Relaxed surfaces of NbInMoO7 (P21/m)

Miller indices refer to the conventional cell with roughly a = 4.0 Å, b = 3.8 Å, c = 17.7 Å, beta = 96.4°. A slab's termination, or an adsorbate's site, needn't be the most stable one. Unless it was free, the lattice is the bulk crystal's, which may come from another functional.

A (001) slab (2 In, 2 Mo, 2 Nb and 14 O atoms), relaxed in r2SCAN+rVV10:
20
Lattice="3.8227 0 0 0 3.9422 0 0 0 31.9508" pbc="T T F"
O 0.956 1.65 7.384
Mo 0.956 1.434 9.038
O 0.956 3.641 9.231
O 2.867 1.695 9.495
O 0.956 1.777 11.27
In 2.867 1.91 11.762
O 2.867 3.867 12.753
O 2.867 1.878 14.532
Nb 2.867 3.701 14.617
O 0.956 3.887 15.147
O 2.867 0.055 16.803
Nb 0.956 0.241 17.334
O 0.956 2.064 17.419
O 0.956 0.075 19.198
In 0.956 2.032 20.189
O 2.867 2.165 20.681
O 0.956 2.248 22.455
O 2.867 0.301 22.72
Mo 2.867 2.508 22.913
O 2.867 2.292 24.567

A (001) slab (4 In, 4 Mo, 4 Nb and 28 O atoms), relaxed in r2SCAN+rVV10 with the first 22 atoms held:
40
Lattice="3.8227 0 0 0 3.9422 0 0 0 49.6934" pbc="T T F"
O 0.956 3.89 15.147
O 2.867 0.052 16.804
Nb 0.956 0.237 17.334
O 0.956 2.061 17.418
O 0.956 0.071 19.197
In 0.956 2.026 20.187
O 2.867 2.168 20.678
O 0.956 2.25 22.446
O 2.867 0.304 22.706
Mo 2.867 2.517 22.901
O 2.867 2.302 24.561
O 0.956 0.358 25.133
Mo 0.956 0.143 26.793
O 0.956 2.356 26.987
O 2.867 0.41 27.247
O 0.956 0.492 29.016
In 2.867 0.634 29.506
O 2.867 2.589 30.496
O 2.867 0.599 32.276
Nb 2.867 2.422 32.36
O 0.956 2.608 32.889
O 2.867 2.712 34.547
O 0.956 1.65 7.384
Mo 0.956 1.434 9.038
O 0.956 3.641 9.231
O 2.867 1.695 9.495
O 0.956 1.777 11.27
In 2.867 1.91 11.762
O 2.867 3.867 12.753
O 2.867 1.878 14.532
Nb 2.867 3.701 14.617
Nb 0.956 2.901 35.077
O 0.956 0.782 35.162
O 0.956 2.735 36.941
In 0.956 0.75 37.931
O 2.867 0.883 38.424
O 0.956 0.965 40.198
O 2.867 2.961 40.462
Mo 2.867 1.226 40.655
O 2.867 1.01 42.31
